Relaxed structures: amorphous Al0.5La0.5O1.09N0.27 on 4H-SiC

The learned potential PET-MAD made the insulator by melting and quenching. DFT then relaxed each cell, the stacks only partly.

A periodic stack with two interfaces, and hydrogen caps where the channel is cut (Al21C120H24La21N14O54Si120), relaxed in r2SCAN:
374
Lattice="9.2284 5.328 0 -9.2284 5.328 0 0 0 45.6375" pbc="T T T"
Si 0.044 5.354 0.033
Si 4.623 7.924 0.035
Si 1.515 7.988 0.071
C -0.018 1.764 0.544
Si -3.112 5.31 0.47
C -1.536 4.426 0.604
C 4.596 4.403 0.631
C -6.191 7.08 0.595
C -3.114 7.101 0.628
C 3.059 7.073 0.621
C 6.159 7.064 0.597
C -1.543 9.749 0.614
C 1.528 9.764 0.62
C -4.641 4.394 0.66
C 1.529 4.43 0.66
C -0.021 7.112 0.651
Si -0.005 1.765 2.462
Si 3.062 1.773 2.486
Si -7.698 4.448 2.493
Si -1.527 4.428 2.546
Si 1.543 4.439 2.518
Si 4.606 4.431 2.501
Si 0.001 7.114 2.521
Si 3.073 7.091 2.512
Si 6.16 7.088 2.494
Si -1.53 9.767 2.486
Si -4.629 4.427 2.567
Si -3.083 7.119 2.553
C -1.538 0.888 3.142
C 1.538 0.888 3.142
C -6.152 3.552 3.142
C -3.076 3.552 3.142
C 0 3.552 3.142
C 3.076 3.552 3.142
C 6.152 3.552 3.142
C -4.614 6.216 3.142
C -1.538 6.216 3.142
C 1.538 6.216 3.142
C 4.614 6.216 3.142
C 0 8.88 3.142
Si -1.538 0.888 5.036
Si 1.538 0.888 5.036
Si -6.152 3.552 5.036
Si -3.076 3.552 5.036
Si 0 3.552 5.036
Si 3.076 3.552 5.036
Si 6.152 3.552 5.036
Si -4.614 6.216 5.036
Si -1.538 6.216 5.036
Si 1.538 6.216 5.036
Si 4.614 6.216 5.036
Si 0 8.88 5.036
C -3.076 1.776 5.666
C 0 1.776 5.666
C 3.076 1.776 5.666
C -7.69 4.44 5.666
C -4.614 4.44 5.666
C -1.538 4.44 5.666
C 1.538 4.44 5.666
C 4.614 4.44 5.666
C 7.69 4.44 5.666
C -3.076 7.104 5.666
C 0 7.104 5.666
C 3.076 7.104 5.666
Si -3.076 1.776 7.554
Si 0 1.776 7.554
Si 3.076 1.776 7.554
Si -7.69 4.44 7.554
Si -4.614 4.44 7.554
Si -1.538 4.44 7.554
Si 1.538 4.44 7.554
Si 4.614 4.44 7.554
Si 7.69 4.44 7.554
Si -3.076 7.104 7.554
Si 0 7.104 7.554
Si 3.076 7.104 7.554
C 0 0 8.178
C -4.614 2.664 8.178
C -1.538 2.664 8.178
C 1.538 2.664 8.178
C 4.614 2.664 8.178
C -6.152 5.328 8.178
C -3.076 5.328 8.178
C 0 5.328 8.178
C 3.076 5.328 8.178
C 6.152 5.328 8.178
C -1.538 7.992 8.178
C 1.538 7.992 8.178
Si 0 0 10.071
Si -4.614 2.664 10.071
Si -1.538 2.664 10.071
Si 1.538 2.664 10.071
Si 4.614 2.664 10.071
Si -6.152 5.328 10.071
Si -3.076 5.328 10.071
Si 0 5.328 10.071
Si 3.076 5.328 10.071
Si 6.152 5.328 10.071
Si -1.538 7.992 10.071
Si 1.538 7.992 10.071
C -3.076 1.776 10.702
C 0 1.776 10.702
C 3.076 1.776 10.702
C -7.69 4.44 10.702
C -4.614 4.44 10.702
C -1.538 4.44 10.702
C 1.538 4.44 10.702
C 4.614 4.44 10.702
C 7.69 4.44 10.702
C -3.076 7.104 10.702
C 0 7.104 10.702
C 3.076 7.104 10.702
H -3.076 1.776 11.772
H 0 1.776 11.772
H 3.076 1.776 11.772
H -7.69 4.44 11.772
H -4.614 4.44 11.772
H -1.538 4.44 11.772
H 1.538 4.44 11.772
H 4.614 4.44 11.772
H 7.69 4.44 11.772
H -3.076 7.104 11.772
H 0 7.104 11.772
H 3.076 7.104 11.772
H -3.076 1.776 15.632
H 0 1.776 15.632
H 3.076 1.776 15.632
H -7.69 4.44 15.632
H -4.614 4.44 15.632
H -1.538 4.44 15.632
H 1.538 4.44 15.632
H 4.614 4.44 15.632
H 7.69 4.44 15.632
H -3.076 7.104 15.632
H 0 7.104 15.632
H 3.076 7.104 15.632
C -3.076 1.776 16.702
C 0 1.776 16.702
C 3.076 1.776 16.702
C -7.69 4.44 16.702
C -4.614 4.44 16.702
C -1.538 4.44 16.702
C 1.538 4.44 16.702
C 4.614 4.44 16.702
C 7.69 4.44 16.702
C -3.076 7.104 16.702
C 0 7.104 16.702
C 3.076 7.104 16.702
Si 0 0 17.333
Si -4.614 2.664 17.333
Si -1.538 2.664 17.333
Si 1.538 2.664 17.333
Si 4.614 2.664 17.333
Si -6.152 5.328 17.333
Si -3.076 5.328 17.333
Si 0 5.328 17.333
Si 3.076 5.328 17.333
Si 6.152 5.328 17.333
Si -1.538 7.992 17.333
Si 1.538 7.992 17.333
C 0 0 19.227
C -4.614 2.664 19.227
C -1.538 2.664 19.227
C 1.538 2.664 19.227
C 4.614 2.664 19.227
C -6.152 5.328 19.227
C -3.076 5.328 19.227
C 0 5.328 19.227
C 3.076 5.328 19.227
C 6.152 5.328 19.227
C -1.538 7.992 19.227
C 1.538 7.992 19.227
Si -3.076 1.776 19.85
Si 0 1.776 19.85
Si 3.076 1.776 19.85
Si -7.69 4.44 19.85
Si -4.614 4.44 19.85
Si -1.538 4.44 19.85
Si 1.538 4.44 19.85
Si 4.614 4.44 19.85
Si 7.69 4.44 19.85
Si -3.076 7.104 19.85
Si 0 7.104 19.85
Si 3.076 7.104 19.85
C -3.076 1.776 21.738
C 0 1.776 21.738
C 3.076 1.776 21.738
C -7.69 4.44 21.738
C -4.614 4.44 21.738
C -1.538 4.44 21.738
C 1.538 4.44 21.738
C 4.614 4.44 21.738
C 7.69 4.44 21.738
C -3.076 7.104 21.738
C 0 7.104 21.738
C 3.076 7.104 21.738
Si -1.538 0.888 22.369
Si 1.538 0.888 22.369
Si -6.152 3.552 22.369
Si -3.076 3.552 22.369
Si 0 3.552 22.369
Si 3.076 3.552 22.369
Si 6.152 3.552 22.369
Si -4.614 6.216 22.369
Si -1.538 6.216 22.369
Si 1.538 6.216 22.369
Si 4.614 6.216 22.369
Si 0 8.88 22.369
C -1.538 0.888 24.262
C 1.538 0.888 24.262
C -6.152 3.552 24.262
C -3.076 3.552 24.262
C 0 3.552 24.262
C 3.076 3.552 24.262
C 6.152 3.552 24.262
C -4.614 6.216 24.262
C -1.538 6.216 24.262
C 1.538 6.216 24.262
C 4.614 6.216 24.262
C 0 8.88 24.262
Si -3.07 1.775 24.863
Si 0.003 1.772 24.9
Si 3.081 1.78 24.905
Si -7.683 4.447 24.896
Si -4.611 4.444 24.882
Si -1.527 4.44 24.914
Si 1.534 4.437 24.891
Si 4.609 4.438 24.892
Si 7.693 4.442 24.875
Si -3.071 7.106 24.895
Si 0.005 7.107 24.913
Si 3.071 7.109 24.873
C -3.056 1.786 26.74
C 3.082 7.129 26.734
C 0.011 1.766 26.795
C 3.1 1.795 26.803
C -1.497 4.442 26.845
C 1.539 4.434 26.759
C -7.659 4.479 26.774
C -4.583 4.455 26.762
C 4.607 4.457 26.802
C 7.695 4.457 26.753
C -3.047 7.119 26.787
C 0.027 7.13 26.82
Si -4.611 2.671 27.302
Si 6.156 5.346 27.314
Si -1.51 2.648 27.41
Si 1.539 2.662 27.424
Si 4.641 2.68 27.443
Si -9.208 5.316 27.425
Si -6.118 5.344 27.409
Si -3.034 5.336 27.406
Si 3.039 5.369 27.367
Si -1.51 8.024 27.385
Si 1.592 8.057 27.446
Si 0.055 5.345 27.473
O 4.727 7.902 28.941
O 1.488 2.617 29.05
O 6.124 5.383 29.036
O 2.848 5.471 28.981
O -0.015 10.471 29.046
O -1.631 2.471 29.059
O -5.902 5.38 29.051
O -3.072 5.424 29.053
O 0.199 5.415 29.11
N 1.647 8.143 29.142
O -1.529 8.256 29.076
N -4.44 7.998 29.204
Al 6.103 7.108 29.68
Al 6.236 3.695 29.843
Al -4.501 6.205 29.78
Al 1.492 6.498 29.967
Al 0.113 8.8 30.012
La 2.927 3.699 30.54
La 0.15 1.593 30.888
La -5.657 3.46 30.86
O 0.122 7.194 30.995
La -1.442 5.542 31.177
O -3.402 2.34 31.282
O 2.752 6.489 31.295
O -4.502 5.598 31.401
O 0.195 9.785 31.506
N 6.377 3.917 31.587
O 2.062 1.994 32.014
O -0.147 3.868 31.973
Al -1.305 9.853 32.458
O -1.397 0.968 32.679
O 3.413 4.273 32.7
Al -2.93 1.814 32.904
Al 5.164 4.175 32.919
Al 3.327 6.254 32.979
O 5.087 5.898 33.314
O 3.591 8.216 33.325
O -1.765 6.341 33.379
La -5.527 6.228 33.647
La 1.35 3.786 33.864
O 1.952 6.009 34.032
O -3.951 8.223 34.115
La 1.11 8.292 34.186
N -1.19 9.214 34.15
Al -2.244 7.754 34.32
N -2.844 2.739 34.429
Al -4.583 3.317 34.841
La -1.877 4.7 35.028
O -7.281 5.11 35.028
O 2.625 2.362 35.259
N -4.219 5.115 35.276
La 7.668 5.847 35.581
O -2.22 7.274 36.032
O 0.263 4.096 36.123
O 3.716 8.043 36.231
O 5.653 5.567 36.403
Al -7.049 6.282 36.419
N 0.792 7.601 36.41
La 4.514 3.619 36.496
O 0.463 1.369 37.071
Al -0.895 7.908 37.084
Al 2.24 8.465 37.106
Al -0.196 2.975 37.397
O -1.958 2.871 37.474
La -3.811 5.936 37.538
O -7.244 4.775 37.71
O -5.877 6.957 37.654
N -1.052 9.629 37.748
La 1.185 5.705 37.905
O 3.446 4.921 38.147
La 4.961 7.01 38.066
Al -8.883 5.3 38.278
O -1.073 6.657 38.447
O -3.653 8.096 38.567
O 2.598 7.684 38.703
O 0.29 3.685 38.911
O -4.28 4.194 38.971
La -1.999 3.859 39.748
La 3.686 3.176 39.854
La -1.722 8.667 39.904
O -8.63 5.508 40.012
La -6.343 4.311 40.052
O -2.98 1.884 40.364
N 5.773 3.982 41.43
O -0.748 4.822 41.502
O 2.894 4.717 41.555
O 0.091 8.211 41.593
N 2.757 1.931 41.735
O 3.109 7.998 41.762
O -3.98 5.509 41.867
La 5.05 6.214 42.044
La 0.468 1.498 42.131
La 1.197 6.152 42.14
Al -5.238 6.374 42.76
Al 2.989 3.503 42.975
La -2.148 5.048 43.142
Al -3.158 8.809 43.147
Al -0.145 8.819 43.2
Al 3.127 8.735 43.329
N -4.693 7.927 43.842
N 0.007 10.531 43.786
O -1.615 2.789 43.908
N -6.006 5.128 43.887
N -1.65 7.934 43.879
O 1.568 2.845 43.967
O 6.061 5.119 44.002
O 3.041 5.159 43.986
O 4.534 7.924 44.041
O 1.511 8.044 44.011
O 0.041 5.44 44.066
Si -1.555 2.623 45.518
Si -0.014 10.633 45.485
Si 4.546 2.634 45.577
Si 1.508 2.682 45.596
Si -6.179 5.309 45.563
Si 3.064 5.28 45.616
Si 6.138 5.27 45.627
Si -1.563 7.978 45.591

A periodic stack with two interfaces, and hydrogen caps where the channel is cut (Al21C120H24La21N14O54Si120), relaxed in r2SCAN:
374
Lattice="9.2284 5.328 0 -9.2284 5.328 0 0 0 46.0735" pbc="T T T"
Si -4.619 2.673 0.015
Si -3.048 5.346 0.045
Si -6.106 5.393 0.009
Si 6.168 5.367 0.011
Si 0.023 0.031 0.401
C -3.082 1.793 0.648
C 3.102 1.804 0.637
C -1.527 4.44 0.628
C 1.558 4.438 0.572
C -7.648 4.479 0.635
C -4.608 4.46 0.646
C 4.627 4.477 0.587
C -3.061 7.131 0.602
C 0.009 7.097 0.6
C 3.061 7.128 0.602
C -1.521 9.766 0.633
C 0.012 1.812 0.656
Si -3.085 1.781 2.514
Si 3.089 1.784 2.504
Si -4.612 4.447 2.518
Si -1.537 4.441 2.504
Si 1.548 4.441 2.473
Si 4.609 4.447 2.479
Si -3.073 7.107 2.489
Si 0 7.091 2.486
Si 3.071 7.098 2.489
Si 0.003 1.79 2.559
Si -7.674 4.443 2.558
Si -1.542 9.76 2.551
C -1.538 0.888 3.142
C 1.538 0.888 3.142
C -6.152 3.552 3.142
C -3.076 3.552 3.142
C 0 3.552 3.142
C 3.076 3.552 3.142
C 6.152 3.552 3.142
C -4.614 6.216 3.142
C -1.538 6.216 3.142
C 1.538 6.216 3.142
C 4.614 6.216 3.142
C 0 8.88 3.142
Si -1.538 0.888 5.036
Si 1.538 0.888 5.036
Si -6.152 3.552 5.036
Si -3.076 3.552 5.036
Si 0 3.552 5.036
Si 3.076 3.552 5.036
Si 6.152 3.552 5.036
Si -4.614 6.216 5.036
Si -1.538 6.216 5.036
Si 1.538 6.216 5.036
Si 4.614 6.216 5.036
Si 0 8.88 5.036
C -3.076 1.776 5.666
C 0 1.776 5.666
C 3.076 1.776 5.666
C -7.69 4.44 5.666
C -4.614 4.44 5.666
C -1.538 4.44 5.666
C 1.538 4.44 5.666
C 4.614 4.44 5.666
C 7.69 4.44 5.666
C -3.076 7.104 5.666
C 0 7.104 5.666
C 3.076 7.104 5.666
Si -3.076 1.776 7.554
Si 0 1.776 7.554
Si 3.076 1.776 7.554
Si -7.69 4.44 7.554
Si -4.614 4.44 7.554
Si -1.538 4.44 7.554
Si 1.538 4.44 7.554
Si 4.614 4.44 7.554
Si 7.69 4.44 7.554
Si -3.076 7.104 7.554
Si 0 7.104 7.554
Si 3.076 7.104 7.554
C 0 0 8.178
C -4.614 2.664 8.178
C -1.538 2.664 8.178
C 1.538 2.664 8.178
C 4.614 2.664 8.178
C -6.152 5.328 8.178
C -3.076 5.328 8.178
C 0 5.328 8.178
C 3.076 5.328 8.178
C 6.152 5.328 8.178
C -1.538 7.992 8.178
C 1.538 7.992 8.178
Si 0 0 10.071
Si -4.614 2.664 10.071
Si -1.538 2.664 10.071
Si 1.538 2.664 10.071
Si 4.614 2.664 10.071
Si -6.152 5.328 10.071
Si -3.076 5.328 10.071
Si 0 5.328 10.071
Si 3.076 5.328 10.071
Si 6.152 5.328 10.071
Si -1.538 7.992 10.071
Si 1.538 7.992 10.071
C -3.076 1.776 10.702
C 0 1.776 10.702
C 3.076 1.776 10.702
C -7.69 4.44 10.702
C -4.614 4.44 10.702
C -1.538 4.44 10.702
C 1.538 4.44 10.702
C 4.614 4.44 10.702
C 7.69 4.44 10.702
C -3.076 7.104 10.702
C 0 7.104 10.702
C 3.076 7.104 10.702
H -3.076 1.776 11.772
H 0 1.776 11.772
H 3.076 1.776 11.772
H -7.69 4.44 11.772
H -4.614 4.44 11.772
H -1.538 4.44 11.772
H 1.538 4.44 11.772
H 4.614 4.44 11.772
H 7.69 4.44 11.772
H -3.076 7.104 11.772
H 0 7.104 11.772
H 3.076 7.104 11.772
H -3.076 1.776 15.632
H 0 1.776 15.632
H 3.076 1.776 15.632
H -7.69 4.44 15.632
H -4.614 4.44 15.632
H -1.538 4.44 15.632
H 1.538 4.44 15.632
H 4.614 4.44 15.632
H 7.69 4.44 15.632
H -3.076 7.104 15.632
H 0 7.104 15.632
H 3.076 7.104 15.632
C -3.076 1.776 16.702
C 0 1.776 16.702
C 3.076 1.776 16.702
C -7.69 4.44 16.702
C -4.614 4.44 16.702
C -1.538 4.44 16.702
C 1.538 4.44 16.702
C 4.614 4.44 16.702
C 7.69 4.44 16.702
C -3.076 7.104 16.702
C 0 7.104 16.702
C 3.076 7.104 16.702
Si 0 0 17.333
Si -4.614 2.664 17.333
Si -1.538 2.664 17.333
Si 1.538 2.664 17.333
Si 4.614 2.664 17.333
Si -6.152 5.328 17.333
Si -3.076 5.328 17.333
Si 0 5.328 17.333
Si 3.076 5.328 17.333
Si 6.152 5.328 17.333
Si -1.538 7.992 17.333
Si 1.538 7.992 17.333
C 0 0 19.227
C -4.614 2.664 19.227
C -1.538 2.664 19.227
C 1.538 2.664 19.227
C 4.614 2.664 19.227
C -6.152 5.328 19.227
C -3.076 5.328 19.227
C 0 5.328 19.227
C 3.076 5.328 19.227
C 6.152 5.328 19.227
C -1.538 7.992 19.227
C 1.538 7.992 19.227
Si -3.076 1.776 19.85
Si 0 1.776 19.85
Si 3.076 1.776 19.85
Si -7.69 4.44 19.85
Si -4.614 4.44 19.85
Si -1.538 4.44 19.85
Si 1.538 4.44 19.85
Si 4.614 4.44 19.85
Si 7.69 4.44 19.85
Si -3.076 7.104 19.85
Si 0 7.104 19.85
Si 3.076 7.104 19.85
C -3.076 1.776 21.738
C 0 1.776 21.738
C 3.076 1.776 21.738
C -7.69 4.44 21.738
C -4.614 4.44 21.738
C -1.538 4.44 21.738
C 1.538 4.44 21.738
C 4.614 4.44 21.738
C 7.69 4.44 21.738
C -3.076 7.104 21.738
C 0 7.104 21.738
C 3.076 7.104 21.738
Si -1.538 0.888 22.369
Si 1.538 0.888 22.369
Si -6.152 3.552 22.369
Si -3.076 3.552 22.369
Si 0 3.552 22.369
Si 3.076 3.552 22.369
Si 6.152 3.552 22.369
Si -4.614 6.216 22.369
Si -1.538 6.216 22.369
Si 1.538 6.216 22.369
Si 4.614 6.216 22.369
Si 0 8.88 22.369
C -1.538 0.888 24.262
C 1.538 0.888 24.262
C -6.152 3.552 24.262
C -3.076 3.552 24.262
C 0 3.552 24.262
C 3.076 3.552 24.262
C 6.152 3.552 24.262
C -4.614 6.216 24.262
C -1.538 6.216 24.262
C 1.538 6.216 24.262
C 4.614 6.216 24.262
C 0 8.88 24.262
Si -0.008 1.763 24.905
Si 3.08 1.783 24.861
Si -4.61 4.429 24.857
Si -1.533 4.443 24.865
Si 1.533 4.438 24.898
Si 4.608 4.432 24.912
Si 7.69 4.443 24.905
Si -3.075 7.112 24.9
Si 0.002 7.101 24.927
Si 3.073 7.082 24.905
Si 6.154 7.093 24.868
Si 1.519 9.765 24.888
C -1.556 4.427 26.71
C 6.156 7.076 26.725
C -0.018 1.729 26.795
C -4.62 4.4 26.812
C 1.522 4.404 26.77
C 4.58 4.41 26.807
C 7.674 4.43 26.771
C 3.07 7.05 26.794
C -6.15 7.091 26.789
C -3.095 7.102 26.776
C 0.001 7.102 26.835
C 1.497 9.754 26.851
Si -6.173 5.306 27.053
Si -1.542 2.66 27.321
Si 6.124 5.296 27.347
Si 1.502 2.613 27.367
Si -3.052 5.337 27.351
Si -0.037 5.294 27.426
Si 4.617 7.896 27.378
Si -1.565 8.002 27.422
Si 3.042 5.268 27.47
Si -4.607 7.979 27.517
Si 1.577 7.957 27.477
Si 9.142 5.307 27.619
O 1.532 2.607 29.007
O -1.631 2.749 28.97
O -2.967 5.32 28.965
O 6.084 5.364 28.99
O 4.739 7.745 28.992
O -1.656 8.146 29.048
N -0.098 5.131 29.114
O 2.875 5.1 29.133
O -4.654 7.954 29.128
O 1.762 8.01 29.084
N 9 5.271 29.316
Al 1.377 4.247 29.679
Al -2.975 2.043 29.942
Al -1.746 4.423 29.969
Al 7.388 4.658 30.108
La 0.046 7.529 30.61
La -5.622 3.537 30.895
La -3.505 6.77 30.876
La 1.047 1.126 31.02
N -3.053 3.533 31.04
O 6.673 6.126 31.14
La 4.522 4.865 31.248
O -1.281 5.588 31.333
O 1.135 3.811 31.361
N -2.339 8.808 31.515
O -5.79 5.902 31.626
O 1.312 9.294 31.63
O 4.017 6.863 31.9
Al -0.04 4.765 32.319
O 0.855 6.194 32.837
O -0.057 1.063 33.127
La -3.132 2.323 33.052
Al -5.161 5.81 33.34
Al -2.811 8.596 33.345
N -3.762 6.999 33.393
O -0.911 3.791 33.47
O -4.569 4.132 33.618
O 5.416 4.745 33.804
La 0.713 9.512 33.755
Al -0.241 2.382 34.317
Al 1.548 6.183 34.431
O -1.374 8.637 34.435
O -6.521 5.619 34.492
O 2.714 4.974 35.025
La -2.294 5.591 34.991
O 1.754 7.803 35.032
O -1.758 1.949 35.22
Al 4.462 5.017 35.305
N 1.157 2.625 35.353
O 0.311 5.511 35.568
Al 1.966 1.156 35.851
La -5.638 3.728 36.033
Al 1.421 4.178 36.117
La 7.559 5.031 36.085
N 4.694 6.717 36.098
O -8.52 5.23 36.391
Al -2.975 2.368 36.478
N -3.369 4.103 36.537
N 5.227 4.082 36.79
N -2.115 6.702 36.963
La 0.108 7.438 37.019
O -6.26 6.146 37.288
Al 5 5.696 37.72
Al -2.971 8.135 37.686
O 1.572 4.122 37.849
O 6.62 6.569 37.841
Al -7.642 5.328 38.149
O 1.938 8.9 38.069
O -1.447 9.132 38.111
La -3.067 5.037 38.672
O 0.415 6.267 39.037
La 3.382 3.012 39.231
Al 0.422 4.466 39.194
O 4.084 5.433 39.173
O -3.612 7.513 39.231
O -1.197 3.766 39.319
N 1.002 1.038 39.497
O -4.577 3.368 39.607
La 2.639 7.352 39.675
La -1.373 1.246 39.899
La -1.022 7.992 40.3
O 1.284 3.809 40.591
Al 1.404 1.987 41.071
Al -4.253 3.007 41.285
O 0.96 8.184 41.258
O -2.831 2.049 41.635
N 3.144 2.079 41.703
N 7.116 4.289 41.775
O -1.176 6.153 41.849
O 3.656 7.212 41.797
O -0.077 1.664 41.991
O -4.027 4.502 42.179
La -1.201 3.769 42.634
La 4.935 5.446 42.714
La -3.114 7.188 42.765
La 1.253 6.647 42.947
La 8.491 4.99 43.315
Al 3.042 2.022 43.507
Al -4.579 4.421 43.816
N 4.556 2.722 44.277
O 3.083 5.49 44.34
O 1.593 2.428 44.429
O -0.03 5.229 44.389
O -5.963 5.445 44.391
O -1.519 8.08 44.392
O -1.468 2.53 44.477
O -4.62 2.81 44.462
O -3.138 5.275 44.47
O 6.367 5.394 44.473
O 1.393 8.281 44.46
Si 1.573 2.657 46.036
Si 4.63 2.711 45.969
Si 0.006 5.3 46.01
Si 3.083 5.36 45.969
Si -1.515 7.975 46.01
Si -1.553 2.664 46.066
Si 1.52 8.03 46.053
